Relaxed crystal structures

MnRh2O4 (Fd-3m), relaxed in r2SCAN:
{"group": "Fd-3m", "origin": 2, "cell": {"a": 8.611}, "sites": [["Mn", "8a", 0.125, 0.125, 0.125], ["Rh", "16d", 0.5, 0.5, 0.5], ["O", "32e", 0.2619, 0.2619, 0.2619]]}

MnRh2O4 (Fd-3m), relaxed in HSE06:
{"group": "Fd-3m", "origin": 2, "cell": {"a": 8.596}, "sites": [["Mn", "8a", 0.125, 0.125, 0.125], ["Rh", "16d", 0.5, 0.5, 0.5], ["O", "32e", 0.2633, 0.2633, 0.2633]]}

CoAl2O4 (Fd-3m), relaxed in r2SCAN:
{"group": "Fd-3m", "origin": 2, "cell": {"a": 8.094}, "sites": [["Co", "8a", 0.125, 0.125, 0.125], ["Al", "16d", 0.5, 0.5, 0.5], ["O", "32e", 0.2644, 0.2644, 0.2644]]}

Ni2SiO4 (Fd-3m), relaxed in r2SCAN:
{"group": "Fd-3m", "origin": 2, "cell": {"a": 8.04}, "sites": [["Ni", "16c", 0, 0, 0], ["Si", "8b", 0.375, 0.375, 0.375], ["O", "32e", 0.2561, 0.2561, 0.2561]]}

ZnFe2O4 (Fd-3m), relaxed in HSE06:
{"group": "Fd-3m", "origin": 2, "cell": {"a": 8.445}, "sites": [["Zn", "8a", 0.125, 0.125, 0.125], ["Fe", "16d", 0.5, 0.5, 0.5], ["O", "32e", 0.2604, 0.2604, 0.2604]]}
